Relaxed structures from a DFT study of an O vacancy holding one H in amorphous In-Ga oxide (In:Ga = 1:1)

They can include metastable forms and reference structures, such as a clean host or a free molecule. Learned potentials proposed many of the starting structures, and made any amorphous part.

A periodic cell (Ga36HIn36O107, charge +1), relaxed in HSE06:
180
Lattice="13.2056 0 0 0 13.2056 0 0 0 13.2056" pbc="T T T"
Ga 1.817 6.452 0.164
In 10.444 4.612 0.379
In 0.89 3.308 0.628
O 6.36 8.376 0.563
O 7.072 3.237 0.706
Ga 12.534 8.84 0.653
Ga 5.801 4.521 0.838
O 4.355 3.266 0.905
O 9.05 6.299 0.857
O 2.974 7.587 1.037
O 9.624 2.604 1.112
Ga 2.458 9.355 1.059
In 6.611 12.714 1.157
O 1.52 5.155 1.44
O 11.933 10.984 1.383
O 1.747 11.872 1.443
In 11.319 1.49 1.528
O 4.596 0.12 1.641
Ga 7.565 9.334 1.648
O 0.741 9.398 1.734
O 2.12 1.885 1.844
O 9.355 9.047 1.847
O 7.809 11.165 1.781
O 5.389 5.886 1.957
In 4.868 7.948 2.048
Ga 3.955 1.854 2.068
O 11.136 5.43 2.121
Ga 10.117 7.248 2.079
O 11.784 8.105 2.151
O 3.808 9.877 2.191
In 9.877 11.101 2.211
O 12.846 2.735 2.36
O 10.216 0.002 2.508
In 8.031 2.606 2.51
Ga 0.253 11.498 2.451
In 3.677 11.828 2.741
O 7.07 0.82 2.882
O 12.915 0.038 2.957
Ga 0.835 1.488 3.103
O 6.537 8.816 3.086
O 6.88 4.196 3.305
In 2.227 5.799 3.359
Ga 13.006 8.671 3.453
In 11.947 4.363 3.623
Ga 5.404 5.374 3.738
O 9.391 6.962 3.756
O 3.962 7.086 3.794
O 4.499 1.871 3.853
O 9.501 3.362 3.929
O 3.772 4.486 3.984
O 0.935 7.364 3.97
O 0.226 10.492 4.041
In 8.446 5.207 4.159
O 2.298 12.291 4.211
Ga 5.908 0.737 4.314
In 11.191 13.153 4.348
O 10.409 11.087 4.365
O 5.135 12.23 4.424
O 0.706 4.724 4.535
O 1.528 1.792 4.748
Ga 7.043 8.308 4.736
O 11.931 2.555 4.844
O 6.586 6.491 4.791
O 11.774 8.706 4.958
O 11.439 5.802 5.205
Ga 4.04 3.192 5.291
Ga 10.287 7.59 5.274
O 8.673 8.817 5.387
O 7.661 11.62 5.432
Ga 2.574 0.451 5.455
O 9.634 0.785 5.511
Ga 10.171 2.563 5.462
Ga 1.547 11.015 5.477
In 3.904 8.043 5.602
In 0.165 6.516 5.746
O 5.72 9.24 5.705
Ga 9.15 10.534 5.665
Ga 11.975 10.501 5.677
Ga 5.835 11.093 5.721
O 12.407 12.404 5.801
O 5.689 3.893 5.872
O 6.781 1.236 5.982
In 0.483 3.205 5.978
O 2.789 9.738 5.962
O 8.672 5.228 6.155
Ga 8.161 0.039 6.331
O 3.734 1.547 6.312
O 2.226 6.88 6.411
O 2.899 3.906 6.757
In 6.754 5.71 6.839
O 0.303 10.326 6.764
O 2.097 12.423 6.768
O 4.774 6.618 7.041
O 10.479 10.486 7.019
Ga 6.459 2.812 7.146
O 10.419 3.136 7.14
In 10.538 5.211 7.149
O 10.382 7.355 7.089
Ga 3.207 5.647 7.411
O 5.412 11.617 7.438
O 0.445 1.847 7.5
O 12.929 4.735 7.482
O 13.175 7.661 7.515
In 1.653 8.916 7.641
In 13.004 13.097 7.668
O 8.464 12.206 7.822
Ga 3.277 2.346 7.988
O 7.285 7.332 8.061
O 5.094 2.586 8.348
O 7.112 4.196 8.266
In 3.516 11.981 8.269
In 11.372 8.592 8.423
O 11.052 0.069 8.473
O 3.52 8.818 8.618
Ga 10.161 11.68 8.616
In 9.679 1.804 8.684
In 5.436 8.029 8.758
In 0.437 6.171 8.993
In 6.915 11.438 9.023
O 3.477 0.683 9.112
In 13.11 3.159 9.096
O 2.48 5.732 9.075
O 9.882 5.653 9.078
Ga 8.653 7.064 9.257
O 0.901 12.337 9.264
O 2.156 2.869 9.374
O 11.508 10.532 9.536
O 9.633 8.557 9.597
O 1.118 9.495 9.691
O 6.33 9.642 9.816
O 11.074 3.203 9.869
O 5.094 6.326 9.893
O 12.354 7.449 9.928
In 5.428 1.535 10.022
H 7.75 2.639 9.951
Ga 0.044 10.926 10.07
In 6.373 4.755 10.199
O 3.734 11.242 10.163
O 8.921 11.475 10.213
O 13.082 1.468 10.333
O 6.162 12.854 10.265
In 1.785 0.88 10.379
O 0.471 4.689 10.45
Ga 2.384 4.403 10.563
Ga 10.272 4.751 10.59
In 2.974 9.389 10.614
O 7.098 2.762 10.672
O 7.873 6.212 10.722
O 4.348 3.86 10.902
O 9.677 1.109 11.21
In 9.826 9.731 11.28
In 11.573 1.922 11.571
Ga 4.455 6.497 11.601
O 4.453 8.345 11.64
Ga 12.126 7.228 11.676
In 4.517 12.451 11.671
Ga 8.954 12.686 11.656
O 9.303 3.97 11.93
O 11.096 5.781 11.899
O 2.753 5.864 11.901
In 6.165 9.575 11.931
O 13.191 11.345 11.935
O 4.797 1.303 11.968
O 2.491 13.069 12.021
O 2.072 3.008 12.143
O 8.151 8.949 12.149
Ga 3.886 2.823 12.368
O 11.421 8.831 12.387
In 8.276 2.297 12.502
O 5.898 5.63 12.504
O 2.434 10.102 12.586
O 10.046 11.474 12.59
In 7.732 6.93 12.655
Ga 1.609 11.733 12.81
O 7.785 0.278 12.852
O 0.312 7.419 12.91
O 5.652 11.323 12.932
Ga 11.766 11.908 12.968
O 12.037 0.473 13.101
O 12.101 3.214 13.108

A periodic cell (Ga36HIn36O107, charge +1), relaxed in r2SCAN:
180
Lattice="13.2056 0 0 0 13.2056 0 0 0 13.2056" pbc="T T T"
Ga 1.86 6.452 0.103
In 10.405 4.674 0.469
O 6.248 8.311 0.466
In 0.91 3.269 0.662
Ga 12.579 8.924 0.709
O 7.009 3.093 0.768
Ga 5.814 4.457 0.848
O 4.283 3.282 0.904
O 9.126 6.45 0.862
O 9.619 2.637 1.04
O 3.016 7.494 1.079
Ga 2.532 9.263 1.084
In 6.607 12.765 1.051
Ga 7.598 9.412 1.346
O 1.491 5.151 1.38
O 11.993 10.968 1.383
O 1.819 11.886 1.426
In 11.318 1.55 1.52
O 4.598 0.12 1.552
O 9.408 9.231 1.744
O 7.79 11.232 1.694
O 2.105 1.82 1.818
O 0.817 9.448 1.756
Ga 3.939 1.827 2.017
O 5.488 5.771 2.058
Ga 10.033 7.522 2.09
In 4.961 7.854 2.098
O 3.905 9.845 2.148
In 9.858 11.245 2.139
O 11.818 8.044 2.151
O 12.867 2.701 2.43
O 10.208 0.104 2.544
In 8.12 2.497 2.524
O 10.747 5.204 2.455
Ga 0.34 11.419 2.453
In 3.716 11.794 2.685
O 7.1 0.745 2.867
O 6.715 8.808 2.9
O 12.956 13.163 2.988
Ga 0.862 1.412 3.112
In 2.275 5.873 3.28
O 7.173 4.173 3.367
Ga 12.88 8.634 3.577
In 12.022 4.259 3.736
O 9.306 7.197 3.735
O 4.481 1.844 3.794
Ga 5.585 5.127 3.821
O 3.854 7.205 3.754
O 3.766 4.476 3.867
In 8.908 5.173 3.885
O 9.61 3.15 4.022
O 0.873 7.353 3.965
O 0.178 10.442 4.077
Ga 5.897 0.727 4.247
O 2.313 12.228 4.18
O 10.374 11.1 4.348
O 5.137 12.23 4.364
In 11.236 13.135 4.369
O 0.768 4.709 4.538
Ga 7.16 8.295 4.557
O 1.654 1.804 4.704
O 6.516 6.548 4.714
O 12.029 2.48 5.011
O 11.652 8.688 5.074
Ga 3.898 3.161 5.174
O 11.473 5.816 5.274
Ga 2.629 0.395 5.412
Ga 10.121 7.49 5.459
O 5.777 9.247 5.521
Ga 1.526 10.965 5.47
O 9.686 0.691 5.639
Ga 10.254 2.457 5.6
O 5.578 3.946 5.636
In 4.019 8.031 5.603
O 8.625 8.809 5.555
Ga 9.143 10.532 5.648
O 7.633 11.617 5.588
Ga 11.95 10.487 5.738
Ga 5.761 11.069 5.671
In 0.221 6.487 5.759
O 12.415 12.357 5.844
O 6.764 1.295 5.883
O 8.937 5.708 5.914
In 0.653 3.201 6.015
O 2.824 9.738 5.953
Ga 8.103 0.082 6.304
O 3.774 1.518 6.289
O 2.287 6.858 6.396
In 6.922 5.828 6.644
O 2.847 3.873 6.707
O 1.979 12.447 6.714
O 0.303 10.253 6.804
Ga 6.367 2.883 6.919
O 4.861 6.567 7.015
O 10.386 10.606 7.085
In 10.596 5.21 7.226
O 10.305 3.154 7.252
O 10.389 7.392 7.342
O 5.135 11.622 7.321
Ga 3.293 5.614 7.372
O 0.524 1.816 7.513
O 12.92 4.711 7.526
O 0.04 7.627 7.546
In 1.768 8.843 7.609
In 13.071 13.071 7.704
O 7.389 4.14 7.809
Ga 3.332 2.297 7.985
O 7.378 7.3 8.045
O 8.112 12.47 8.01
O 5.132 2.724 8.276
In 3.245 12.011 8.348
O 11.088 0.093 8.494
In 11.57 8.674 8.485
O 3.639 8.697 8.572
Ga 10.332 11.652 8.731
H 8.144 13.169 8.697
In 9.697 1.872 8.908
In 5.508 7.798 8.916
O 2.542 5.731 9.036
In 0.487 6.151 9.017
In 6.382 11.333 8.966
In 13.132 3.121 9.08
O 9.704 5.538 9.143
Ga 8.849 7.268 9.138
O 3.559 0.716 9.156
O 2.191 2.898 9.341
O 1.155 12.315 9.266
O 11.772 10.589 9.455
O 5.353 5.866 9.692
O 9.814 8.691 9.696
O 1.265 9.462 9.691
O 6.572 9.498 9.781
In 7.132 4.807 9.856
In 5.66 1.715 9.982
O 11.128 3.266 9.969
O 12.375 7.389 9.973
Ga 0.254 10.929 10.1
O 4.101 11.104 10.051
O 9.173 11.537 10.241
O 6.31 12.957 10.193
O 13.107 1.37 10.277
In 1.892 1.046 10.527
O 7.271 2.876 10.534
Ga 2.382 4.437 10.509
O 0.492 4.642 10.469
In 3.131 9.255 10.584
Ga 10.371 4.83 10.69
O 7.919 6.601 10.678
O 4.175 4.001 11.054
O 9.774 1.209 11.219
O 4.686 8.005 11.225
Ga 4.59 5.997 11.382
In 9.803 9.791 11.437
In 11.705 1.935 11.621
In 4.654 12.518 11.56
Ga 12.184 7.294 11.739
Ga 9.046 12.768 11.658
O 2.726 5.953 11.787
O 4.852 1.382 11.875
In 6.124 9.493 11.858
O 2.622 12.926 11.929
O 9.182 4.236 11.974
O 11.228 5.794 12.011
O 0.104 11.324 11.955
O 1.998 2.725 12.146
In 8.207 2.43 12.385
Ga 3.839 2.797 12.384
O 11.461 8.892 12.431
O 8.151 9.132 12.45
O 6.007 5.536 12.542
O 2.591 9.984 12.564
In 7.684 6.91 12.688
O 10.107 11.596 12.714
O 7.8 0.356 12.763
O 5.698 11.299 12.829
Ga 1.766 11.631 12.811
O 0.374 7.504 12.945
Ga 11.887 11.935 12.985
O 12.181 0.502 13.151
O 12.094 3.261 13.182

A periodic cell (Ga36HIn36O107, charge +1), relaxed in HSE06:
180
Lattice="13.2056 0 0 0 13.2056 0 0 0 13.2056" pbc="T T T"
Ga 1.843 6.457 0.131
In 10.445 4.651 0.449
O 6.319 8.372 0.545
In 0.925 3.263 0.668
Ga 12.569 8.91 0.69
O 7.049 3.16 0.757
O 9.172 6.438 0.827
O 4.335 3.27 0.903
Ga 5.833 4.499 0.852
O 9.626 2.618 1.057
O 3.015 7.525 1.052
Ga 2.516 9.287 1.058
In 6.596 12.78 1.051
O 1.525 5.139 1.403
O 11.982 10.963 1.367
O 1.793 11.88 1.406
In 11.32 1.545 1.51
Ga 7.5 9.442 1.548
O 4.597 0.125 1.564
O 9.32 9.229 1.723
O 0.801 9.436 1.739
O 7.751 11.256 1.747
O 2.119 1.835 1.846
Ga 3.951 1.838 2.032
O 5.462 5.796 2.071
Ga 10.011 7.544 2.055
In 4.92 7.863 2.088
O 11.781 8.084 2.14
O 3.893 9.875 2.106
In 9.841 11.238 2.089
O 12.874 2.683 2.413
O 10.776 5.129 2.439
Ga 0.322 11.424 2.438
O 10.229 0.074 2.507
In 8.109 2.534 2.516
In 3.709 11.803 2.675
O 7.081 0.792 2.841
O 6.59 8.853 3.034
O 12.953 13.157 2.997
Ga 0.857 1.405 3.117
O 7.211 4.246 3.338
In 2.292 5.861 3.314
Ga 12.896 8.648 3.545
In 12.092 4.272 3.715
O 9.357 7.166 3.71
O 3.806 7.261 3.745
O 4.503 1.861 3.807
Ga 5.629 5.155 3.824
O 3.824 4.518 3.935
In 8.989 5.147 3.885
O 0.837 7.322 3.939
O 9.566 3.106 4.025
O 0.214 10.445 4.053
O 2.348 12.233 4.183
Ga 5.917 0.733 4.252
O 10.324 11.086 4.284
O 5.159 12.234 4.349
In 11.199 13.066 4.338
O 0.814 4.705 4.546
O 1.626 1.786 4.717
Ga 7.08 8.315 4.669
O 6.471 6.571 4.776
O 12.048 2.546 4.999
O 11.662 8.723 5.027
Ga 3.969 3.177 5.211
O 11.504 5.799 5.232
Ga 2.633 0.408 5.412
Ga 10.149 7.528 5.403
O 8.626 8.816 5.511
Ga 1.534 10.96 5.452
O 9.708 0.672 5.634
Ga 10.278 2.444 5.574
In 4.001 8.025 5.607
O 5.749 9.268 5.65
Ga 9.129 10.543 5.614
O 7.625 11.63 5.603
O 5.659 3.918 5.672
Ga 5.747 11.102 5.69
In 0.229 6.489 5.751
Ga 11.954 10.472 5.766
O 12.39 12.339 5.82
O 6.789 1.28 5.898
O 8.931 5.677 5.898
In 0.662 3.203 6.022
O 2.81 9.722 5.957
O 3.772 1.527 6.294
Ga 8.13 0.082 6.352
O 2.295 6.85 6.374
O 2.901 3.876 6.727
In 6.95 5.798 6.662
O 1.963 12.453 6.691
O 0.316 10.248 6.783
Ga 6.423 2.857 6.965
O 4.866 6.567 7.026
O 10.375 10.625 7.037
O 10.303 3.177 7.204
In 10.62 5.218 7.166
O 10.457 7.398 7.236
O 5.074 11.657 7.316
Ga 3.291 5.626 7.371
O 0.509 1.83 7.518
O 12.957 4.705 7.508
O 0.064 7.614 7.536
In 1.763 8.852 7.616
In 13.065 13.086 7.662
O 7.36 4.161 7.899
Ga 3.363 2.303 8.001
O 8.07 12.408 8.028
O 7.398 7.262 8.074
O 5.176 2.664 8.307
In 3.176 12.042 8.357
O 11.116 0.065 8.477
In 11.562 8.599 8.495
O 3.625 8.669 8.589
Ga 10.358 11.633 8.709
H 8.136 13.09 8.72
In 9.663 1.862 8.828
In 5.508 7.823 8.841
In 6.288 11.318 8.948
O 2.534 5.749 9.025
In 0.486 6.135 9.002
In 13.138 3.117 9.089
O 9.925 5.619 9.109
O 3.532 0.718 9.153
Ga 8.84 7.176 9.2
O 1.107 12.327 9.226
O 2.229 2.921 9.351
O 11.769 10.532 9.408
O 9.817 8.619 9.678
O 1.303 9.52 9.66
O 5.307 5.99 9.769
O 6.484 9.499 9.77
O 11.13 3.221 9.931
In 6.933 4.759 9.921
In 5.703 1.63 9.986
O 12.496 7.452 9.995
O 4.063 11.127 10.025
Ga 0.232 10.937 10.063
O 9.24 11.528 10.248
O 6.294 12.892 10.225
O 13.147 1.407 10.32
O 0.508 4.639 10.446
Ga 2.404 4.478 10.499
In 1.921 1.105 10.561
In 3.136 9.278 10.58
O 7.159 2.89 10.659
Ga 10.377 4.792 10.658
O 8.009 6.385 10.7
O 4.184 4.084 11.095
O 9.771 1.183 11.255
O 4.639 8.086 11.371
In 9.814 9.766 11.39
Ga 4.55 6.117 11.458
In 11.684 1.93 11.604
In 4.611 12.496 11.57
Ga 12.181 7.273 11.732
Ga 9.052 12.751 11.667
O 4.771 1.366 11.819
O 2.689 5.997 11.796
In 6.143 9.504 11.885
O 0.057 11.333 11.92
O 2.586 12.905 11.903
O 9.287 4.13 11.972
O 11.239 5.77 11.976
O 2.03 2.739 12.176
O 8.145 9.008 12.24
In 8.234 2.405 12.406
Ga 3.87 2.834 12.378
O 11.451 8.877 12.414
O 2.533 10 12.543
O 5.996 5.632 12.582
In 7.73 6.938 12.669
O 10.071 11.556 12.738
O 7.786 0.339 12.761
O 5.689 11.309 12.825
Ga 1.709 11.636 12.79
O 0.336 7.469 12.978
Ga 11.852 11.925 12.973
O 12.136 0.488 13.137
O 12.123 3.237 13.17

A periodic cell (Ga36HIn36O107, charge +1), relaxed in r2SCAN:
180
Lattice="13.2056 0 0 0 13.2056 0 0 0 13.2056" pbc="T T T"
Ga 1.907 6.415 0.102
In 10.374 4.636 0.442
O 6.338 8.383 0.495
In 0.887 3.284 0.638
Ga 12.613 8.734 0.608
O 6.999 3.124 0.743
Ga 5.801 4.482 0.808
O 4.293 3.268 0.899
O 9.109 6.434 0.862
O 3.064 7.575 0.933
O 9.602 2.594 1.024
Ga 2.524 9.327 1.05
In 6.622 12.778 1.102
O 1.53 5.153 1.399
O 4.555 0.083 1.541
Ga 7.594 9.422 1.49
O 11.894 11.06 1.51
O 1.738 11.883 1.506
In 11.304 1.537 1.585
O 0.771 9.38 1.662
O 2.122 1.855 1.845
O 9.399 9.216 1.816
O 7.81 11.243 1.754
O 5.463 5.814 2
Ga 3.96 1.826 2.051
Ga 10.041 7.481 2.087
In 4.951 7.898 2.061
O 11.832 7.977 2.098
O 3.873 9.881 2.159
O 12.879 2.759 2.412
O 10.729 5.217 2.422
In 9.834 11.223 2.385
In 8.091 2.517 2.505
Ga 0.236 11.553 2.515
O 10.178 0.114 2.641
In 3.678 11.813 2.765
O 7.046 0.78 2.875
O 12.915 0.092 3.006
O 6.658 8.834 2.985
Ga 0.876 1.504 3.151
O 7.165 4.229 3.312
In 2.296 5.832 3.316
Ga 12.997 8.673 3.422
In 12.046 4.309 3.702
O 3.862 7.215 3.712
O 4.511 1.846 3.825
Ga 5.62 5.211 3.772
O 9.313 7.197 3.766
O 3.845 4.503 3.901
In 8.926 5.161 3.894
O 0.931 7.365 3.901
O 9.603 3.123 3.957
O 0.239 10.467 4.037
O 2.26 12.305 4.217
Ga 5.929 0.718 4.334
In 11.256 0.012 4.456
O 0.786 4.744 4.542
O 10.41 11.156 4.525
O 5.052 12.267 4.455
Ga 7.173 8.339 4.641
O 6.515 6.586 4.749
O 1.654 1.842 4.755
O 11.79 8.691 4.95
O 12.019 2.533 4.984
Ga 3.985 3.19 5.208
O 11.471 5.818 5.198
Ga 10.231 7.669 5.342
O 7.626 11.759 5.332
Ga 2.644 0.438 5.462
O 8.688 8.936 5.518
Ga 1.594 11.017 5.503
Ga 10.229 2.524 5.576
In 4.025 8.055 5.556
O 5.802 9.272 5.607
O 9.714 0.748 5.683
O 5.664 3.932 5.707
In 0.193 6.579 5.7
Ga 12.027 10.492 5.676
Ga 5.866 11.112 5.683
O 12.546 12.391 5.818
O 8.836 5.377 5.931
O 2.879 9.762 5.943
Ga 9.126 10.667 5.902
O 6.784 1.269 5.983
In 0.621 3.244 6.038
O 3.802 1.553 6.317
Ga 8.172 0.073 6.42
O 2.276 6.912 6.382
O 2.844 3.912 6.683
In 6.895 5.739 6.656
O 0.378 10.301 6.778
O 2.165 12.442 6.809
Ga 6.393 2.852 7.032
O 4.83 6.6 7.019
In 10.573 5.22 7.148
O 10.695 10.383 7.104
O 10.394 7.364 7.151
O 10.357 3.142 7.255
Ga 3.253 5.65 7.36
O 5.464 11.613 7.432
O 0.465 1.83 7.517
O 12.909 4.726 7.508
O 0.028 7.673 7.511
In 1.76 8.895 7.62
O 8.621 11.786 7.586
In 13.087 13.065 7.719
Ga 3.284 2.363 7.964
O 7.313 4.153 7.996
O 7.344 7.296 7.994
O 5.06 2.795 8.295
In 3.588 12.041 8.322
In 11.468 8.665 8.392
O 11.101 0.03 8.491
O 3.621 8.849 8.611
Ga 10.274 11.618 8.657
In 9.655 1.751 8.774
In 5.479 7.888 8.779
In 6.987 11.32 8.937
O 2.527 5.734 9.035
In 0.468 6.167 8.978
In 13.043 3.156 9.092
O 9.855 5.641 9.089
Ga 8.761 7.176 9.148
O 3.549 0.75 9.191
O 2.105 2.887 9.302
O 1.027 12.332 9.344
H 7.412 0.526 9.482
O 9.679 8.683 9.544
O 6.595 0.045 9.721
O 1.204 9.502 9.728
O 11.58 10.552 9.671
O 5.211 6.062 9.795
O 6.471 9.539 9.759
O 11.027 3.219 9.942
O 12.334 7.42 9.899
In 6.801 4.746 10.001
In 5.359 1.819 10.086
Ga 0.127 10.932 10.148
O 4.066 11.273 10.203
O 8.917 11.531 10.171
O 13.029 1.435 10.309
In 1.786 0.993 10.441
Ga 2.416 4.383 10.494
O 0.503 4.685 10.461
O 7.095 2.822 10.611
Ga 10.258 4.786 10.634
In 3.09 9.43 10.599
O 7.911 6.437 10.659
O 4.222 3.689 10.91
O 9.686 1.155 11.132
In 9.889 9.756 11.297
O 4.573 8.214 11.424
Ga 4.567 6.335 11.493
In 11.584 1.926 11.627
Ga 12.163 7.187 11.648
Ga 8.994 12.723 11.638
O 2.841 5.774 11.861
In 6.204 9.55 11.85
In 4.344 12.434 11.914
O 4.827 1.222 12.015
O 9.143 4.172 11.965
O 11.155 5.74 11.955
O 13.183 11.257 12.038
O 1.979 2.791 12.131
O 2.379 13.066 12.073
O 8.218 9.046 12.272
In 8.161 2.382 12.364
Ga 3.803 2.722 12.413
O 11.449 8.774 12.399
O 5.976 5.593 12.502
In 7.742 6.948 12.646
O 2.613 10.192 12.596
O 10.081 11.513 12.552
O 7.785 0.321 12.771
O 0.399 7.381 12.829
O 5.782 11.346 12.824
Ga 1.56 11.701 12.896
Ga 11.767 11.911 13.063
O 12.056 0.486 13.161
O 12.065 3.249 13.174

A periodic cell (Ga36HIn36O107, charge +1), relaxed in HSE06:
180
Lattice="13.2056 0 0 0 13.2056 0 0 0 13.2056" pbc="T T T"
Ga 1.917 6.405 0.111
In 10.399 4.628 0.437
O 6.365 8.426 0.526
In 0.89 3.285 0.647
Ga 12.62 8.687 0.593
O 7.024 3.178 0.736
Ga 5.797 4.505 0.811
O 9.144 6.445 0.836
O 4.323 3.248 0.895
O 3.065 7.598 0.906
O 9.6 2.587 1.048
Ga 2.515 9.345 1.029
In 6.612 12.795 1.09
O 1.558 5.146 1.414
O 11.873 11.08 1.513
O 1.721 11.872 1.497
O 4.559 0.085 1.571
In 11.29 1.536 1.588
O 0.759 9.366 1.638
Ga 7.539 9.458 1.584
O 9.35 9.241 1.821
O 7.785 11.273 1.787
O 2.127 1.867 1.869
O 5.438 5.827 2.011
Ga 3.962 1.83 2.064
Ga 10.016 7.518 2.068
In 4.926 7.904 2.051
O 11.806 7.994 2.088
O 3.867 9.901 2.128
O 12.875 2.739 2.403
O 10.738 5.154 2.422
In 9.824 11.233 2.388
In 8.077 2.554 2.502
Ga 0.222 11.546 2.508
O 10.199 0.1 2.648
O 7.032 0.821 2.849
In 3.682 11.812 2.768
O 12.924 0.078 3.029
O 6.601 8.84 3.036
Ga 0.87 1.498 3.157
O 7.192 4.288 3.297
In 2.301 5.827 3.341
Ga 12.988 8.666 3.414
In 12.081 4.309 3.696
O 9.341 7.183 3.749
O 3.816 7.261 3.698
O 4.522 1.863 3.835
Ga 5.641 5.229 3.773
O 3.873 4.537 3.948
In 8.975 5.152 3.902
O 0.885 7.327 3.886
O 9.55 3.106 3.986
O 0.251 10.456 4.022
O 2.291 12.288 4.233
Ga 5.941 0.725 4.324
O 5.083 12.266 4.439
O 10.406 11.142 4.515
In 11.257 13.181 4.453
O 0.804 4.726 4.551
Ga 7.134 8.349 4.686
O 1.62 1.814 4.775
O 6.468 6.608 4.786
O 11.78 8.697 4.929
O 12.02 2.558 4.971
Ga 4.022 3.2 5.229
O 11.49 5.785 5.194
Ga 10.224 7.68 5.328
O 7.645 11.76 5.344
Ga 2.632 0.435 5.476
O 8.679 8.932 5.505
Ga 1.614 10.999 5.503
Ga 10.242 2.508 5.566
In 4.023 8.04 5.556
O 5.787 9.288 5.646
O 9.746 0.73 5.686
O 5.704 3.915 5.722
In 0.191 6.566 5.703
Ga 12.037 10.475 5.679
Ga 5.886 11.128 5.683
O 12.535 12.375 5.827
O 8.83 5.439 5.922
Ga 9.136 10.66 5.9
O 6.804 1.26 5.976
In 0.611 3.235 6.046
O 2.878 9.732 5.954
O 3.791 1.553 6.32
Ga 8.197 0.077 6.436
O 2.279 6.89 6.361
O 2.88 3.908 6.697
In 6.898 5.741 6.667
O 0.391 10.282 6.753
O 2.195 12.42 6.813
Ga 6.429 2.837 7.042
O 4.829 6.605 7.032
In 10.563 5.223 7.127
O 10.437 7.362 7.119
O 10.699 10.369 7.096
O 10.327 3.16 7.228
Ga 3.252 5.652 7.357
O 5.491 11.625 7.43
O 0.412 1.839 7.524
O 12.928 4.717 7.507
O 0.048 7.663 7.504
In 1.759 8.897 7.625
O 8.627 11.763 7.585
In 13.04 13.084 7.712
Ga 3.312 2.373 7.974
O 7.302 4.169 8.009
O 7.343 7.273 8.038
O 5.097 2.748 8.301
In 3.639 12.082 8.295
In 11.469 8.636 8.394
O 11.083 0.019 8.496
O 3.601 8.797 8.631
In 9.637 1.747 8.741
Ga 10.272 11.603 8.654
In 5.475 7.898 8.772
In 7.006 11.319 8.938
O 2.532 5.721 9.03
In 0.483 6.152 8.961
In 13.041 3.159 9.106
O 9.906 5.654 9.078
O 3.551 0.753 9.196
Ga 8.759 7.14 9.192
O 2.112 2.873 9.297
O 0.95 12.371 9.333
H 7.402 0.531 9.411
O 9.698 8.641 9.552
O 6.609 0.047 9.705
O 1.218 9.552 9.711
O 11.571 10.533 9.656
O 5.229 6.107 9.836
O 6.419 9.569 9.757
O 11.021 3.202 9.916
O 12.397 7.437 9.894
In 6.762 4.742 9.998
In 5.373 1.808 10.103
Ga 0.109 10.947 10.139
O 4.023 11.292 10.172
O 8.916 11.52 10.166
In 1.772 0.977 10.414
O 13.04 1.482 10.356
O 0.516 4.685 10.442
Ga 2.423 4.377 10.492
Ga 10.257 4.769 10.619
In 3.09 9.448 10.585
O 7.065 2.849 10.658
O 7.969 6.335 10.693
O 4.22 3.679 10.904
O 9.68 1.149 11.138
In 9.895 9.74 11.286
Ga 4.561 6.383 11.519
O 4.56 8.257 11.461
In 11.558 1.94 11.63
Ga 12.166 7.168 11.628
Ga 8.993 12.721 11.627
O 11.157 5.73 11.932
O 2.85 5.778 11.864
In 6.207 9.561 11.859
In 4.321 12.427 11.884
O 4.804 1.206 12.007
O 9.222 4.096 11.974
O 13.165 11.283 12.028
O 2.366 13.063 12.049
O 1.988 2.816 12.157
O 8.2 8.992 12.159
In 8.163 2.375 12.373
Ga 3.804 2.721 12.411
O 11.46 8.758 12.382
O 5.964 5.653 12.537
O 10.072 11.495 12.528
In 7.752 6.96 12.649
O 2.59 10.207 12.578
O 7.784 0.319 12.769
O 0.387 7.334 12.836
O 5.771 11.368 12.794
Ga 1.542 11.712 12.887
Ga 11.747 11.911 13.061
O 11.999 0.489 13.16
O 12.078 3.246 13.173
